Relaxed structures from a DFT study of an N dangling bond (backed by two Si and one Ga) near the interface of Si3N4 on the polar faces of GaN

They can include metastable forms and reference structures, such as a clean host or a free molecule. Learned potentials proposed many of the starting structures, and made any amorphous part.

A reaction's end (Ga75H20N146Si50, net moment 1 μB), relaxed in HSE06:
291
Lattice="11.4786 0 0 -0.4415 11.4701 0 -0.2932 -0.2245 23.9293" pbc="T T T"
H 7.249 10.299 0.024
N 10.162 1.233 0.444
N 0.03 6.631 0.538
N 9.185 4.407 0.684
N 6.994 1.967 0.817
N 3.838 2.715 0.837
N 0.763 3.568 0.832
N 6.132 4.982 0.763
N 2.167 8.859 0.838
N 10.539 9.637 0.792
N 4.303 11.09 0.776
N 1.686 0.434 0.86
N 3.056 5.778 0.884
N 8.306 7.359 0.93
N 5.266 8.08 0.901
N 7.419 10.403 1.011
Ga 8.74 2.501 1.253
Ga 9.232 10.974 1.32
Ga 6.53 0.271 1.449
Ga 0.404 1.683 1.361
Ga 5.691 3.174 1.411
Ga 10.953 4.877 1.414
Ga 4.754 6.262 1.419
Ga 1.781 7.031 1.368
Ga 10.136 7.841 1.353
Ga 0.841 10.184 1.396
Ga 3.376 0.903 1.455
Ga 2.582 4.084 1.467
Ga 7.846 5.563 1.458
Ga 3.917 9.34 1.495
Ga 7 8.616 1.564
N 0.356 1.744 3.339
N 8.799 2.506 3.272
N 10.968 4.834 3.337
N 10.107 7.847 3.315
N 9.221 10.939 3.301
N 6.534 0.196 3.402
N 3.476 0.949 3.406
N 5.654 3.262 3.372
N 2.57 4.001 3.41
N 7.876 5.55 3.379
N 4.817 6.317 3.389
N 1.691 7.091 3.354
N 3.91 9.365 3.414
N 0.815 10.124 3.368
N 7.004 8.613 3.467
Ga 1.683 0.453 3.989
Ga 10.093 1.238 3.994
Ga 7.013 1.996 3.957
Ga 3.901 2.734 4.031
Ga 0.803 3.511 4
Ga 9.213 4.269 3.982
Ga 6.104 5.03 4.022
Ga 3.024 5.807 3.982
Ga -0.051 6.602 4.019
Ga 8.353 7.335 4.018
Ga 2.122 8.862 4.024
Ga 10.531 9.648 3.98
Ga 7.457 10.429 4.01
Ga 5.23 8.084 4.06
Ga 4.345 11.158 4.058
N 7.008 1.985 5.932
N 9.217 4.274 5.934
N 3.023 5.805 5.949
N 10.53 9.647 5.939
N 1.69 0.458 5.964
N 10.096 1.223 5.958
N 3.902 2.741 5.983
N 0.811 3.511 5.957
N 6.116 5.032 5.965
N -0.065 6.582 5.965
N 8.345 7.343 5.959
N 5.228 8.096 5.993
N 2.13 8.874 5.972
N 7.456 10.415 5.961
N 4.344 11.159 6
Ga 6.558 0.206 6.602
Ga 3.448 0.962 6.628
Ga 0.383 1.732 6.626
Ga 8.764 2.491 6.584
Ga 5.674 3.242 6.591
Ga 2.579 4.024 6.603
Ga 10.981 4.789 6.594
Ga 7.886 5.552 6.563
Ga 4.784 6.3 6.6
Ga 1.714 7.086 6.598
Ga 10.105 7.877 6.604
Ga 7.006 8.625 6.576
Ga 3.894 9.372 6.613
Ga 0.811 10.15 6.624
Ga 9.218 10.911 6.612
N 8.761 2.494 8.537
N 5.667 3.235 8.544
N 10.994 4.79 8.547
N 7.883 5.563 8.502
N 4.79 6.29 8.549
N 1.719 7.088 8.54
N 7.001 8.628 8.518
N 3.891 9.355 8.548
N 6.545 0.189 8.565
N 3.45 0.961 8.585
N 0.393 1.73 8.601
N 2.581 4.02 8.565
N 10.111 7.903 8.553
N 0.819 10.147 8.594
N 9.219 10.909 8.573
Ga 9.207 4.297 9.126
Ga 6.129 5.015 9.148
Ga -0.051 6.602 9.144
Ga 8.335 7.354 9.118
Ga 5.235 8.09 9.139
Ga 10.09 1.227 9.195
Ga 6.994 1.974 9.182
Ga 3.898 2.746 9.218
Ga 0.837 3.516 9.244
Ga 3.015 5.804 9.203
Ga 2.139 8.859 9.235
Ga 7.447 10.397 9.188
Ga 4.317 11.128 9.197
Ga 1.709 0.439 9.287
Ga 10.55 9.678 9.288
N 8.344 7.372 11.035
N 10.068 1.243 11.137
N 6.994 1.955 11.148
N 9.2 4.333 11.052
N 6.144 4.978 11.105
N -0.059 6.632 11.063
N 5.255 8.052 11.066
N 4.277 11.067 11.134
N 3.897 2.752 11.179
N 0.839 3.536 11.247
N 3.017 5.81 11.159
N 2.147 8.831 11.179
N 7.437 10.393 11.157
N 1.718 0.425 11.266
N 10.555 9.738 11.322
Ga 6.475 0.146 11.714
Ga 8.772 2.556 11.696
Ga 10.96 4.869 11.654
Ga 7.876 5.618 11.699
Ga 4.812 6.268 11.672
Ga 10.089 7.894 11.733
Ga 6.998 8.587 11.694
Ga 0.36 1.712 11.848
Ga 5.671 3.206 11.755
Ga 1.674 7.062 11.838
Ga 3.928 9.25 11.845
Ga 3.494 0.944 11.871
Ga 2.62 4.06 11.917
Ga 9.133 10.999 11.866
Ga 0.938 10.096 12.014
H 0.21 1.536 13.392
N 6.143 0.03 13.546
H 3.741 1.118 13.451
N 8.915 2.942 13.551
N 10.751 5.193 13.583
N 8.025 5.754 13.636
N 5.133 6.034 13.602
N 9.95 7.794 13.627
N 6.953 8.268 13.584
N 1.349 7.119 13.749
N 3.977 8.408 13.651
N 2.991 4.34 13.812
N 9.038 -0.009 13.941
N 5.604 3.104 13.881
N 1.577 9.795 13.95
H -0.06 4.532 14.007
H 6.582 3.346 14.075
Si 9.123 4.56 14.08
Si 8.36 7.404 14.153
Si 5.446 7.669 14.195
Si -0.255 6.829 14.266
Si 4.595 4.56 14.403
H 0.475 2.67 14.455
Si 2.415 8.306 14.453
H 9.34 10.972 14.489
Si 5.634 1.317 14.595
Si 6.973 11.169 14.626
Si 8.847 1.705 14.717
N 0.568 3.424 15.139
Si 0.916 10.584 15.243
N 7.279 1.36 15.314
Si 2.182 3.945 15.279
N 1.538 0.799 15.495
N 9.202 4.316 15.745
N 10.687 10.645 15.663
N 3.371 2.762 15.833
N 4.67 0.487 15.907
N 10.13 1.841 15.888
N 5.679 7.647 15.9
N 8.447 7.839 15.858
N 6.596 10.167 15.931
N -0.41 6.776 16.015
N 4.729 4.825 16.112
Si 10.625 3.466 16.162
N 2.798 8.03 16.176
Si -0.081 0.799 16.269
Si 3.031 1.189 16.262
H 9.043 5.102 16.361
N 1.957 5.268 16.414
Si 7.023 8.579 16.443
Si 9.79 7.574 16.897
Si 4.368 7.935 16.897
N 1.288 10.027 16.89
Si 5.27 10.863 16.909
Si 4.533 3.334 17.002
H 6.411 2.045 17.073
Si 3.454 5.399 17.217
Si 0.489 5.759 17.154
Si -0.364 10.192 17.284
N 4.24 9.582 17.52
N 11.073 4.215 17.606
Si 2.507 9.158 17.588
N 5.688 2.351 17.729
H 6.805 6.045 17.849
N 2.592 1.37 17.908
N 10.293 8.912 17.925
N -0.143 0.309 17.99
N 9.393 6.427 18.094
N 4.077 6.7 18.107
N 6.84 0.114 18.173
N 3.496 4.003 18.207
N 7.076 8.761 18.155
H 2.055 0.619 18.314
N 0.597 6.751 18.586
H 8.741 2.142 18.674
Si 7.925 5.987 18.804
Si 2.673 2.727 18.942
Si 7.364 10.357 18.874
Si 10.064 3.89 19.044
N 9.656 2.208 19.107
Si 5.903 1.269 19.156
N 8.356 4.422 19.342
N 2.111 8.844 19.328
Si 10.368 0.682 19.408
Si 10.564 6.513 19.376
N 8.976 10.672 19.488
Si 10.106 9.297 19.627
Si 6.5 8.122 19.721
Si 4.278 6.278 19.828
Si 1.601 7.266 19.933
N 4.979 -0.071 19.956
N 1.302 3.03 19.966
N 3.818 2.287 20.119
N 10.932 4.977 20.072
N 5.426 4.899 20.18
N 2.562 5.861 20.265
N 7.496 6.856 20.253
N 9.892 7.776 20.314
N 4.895 7.924 20.277
N 6.641 9.752 20.316
N 6.399 2.474 20.367
Si 7.111 4.04 20.44
N 2.14 0.319 20.495
Si 1.125 4.658 20.61
N -0.026 9.89 20.573
Si 1.719 10.062 20.565
Si 3.773 0.727 20.8
Si 4.897 3.359 20.759
Si 4.782 9.738 20.801
Si 1.131 1.599 21.05
N 10.99 0.934 21.131
H -0.385 10.7 21.091
N 0.692 7.361 21.544
Si 8.691 7.372 21.469
H 0.146 8.22 21.493
N 3.139 9.889 21.664
Si 7.262 10.09 21.914
N 8.371 0.277 22.151
N 7.364 4.298 22.176
N 0.772 4.828 22.319
N 8.198 8.74 22.323
N 4.517 3.628 22.415
N 9.545 6.025 22.359
N 5.53 10.146 22.399
H 7.569 0.82 22.484
N 4.071 0.935 22.475
Si 9.809 1.255 22.502
N 1.675 2.3 22.535
N 10.122 3.03 22.523
H 5.489 6.113 22.564
Si -0.169 6.233 22.642
Si 8.97 4.394 22.838
Si 5.786 4.716 22.941
Si 3.425 2.402 23.046
Si 0.379 3.35 23.04
Si 4.052 10.826 22.955
H 1.928 8.637 23.748
H 10.177 9.398 23.703
H 5.013 7.908 23.813
H 7.963 7.293 23.85
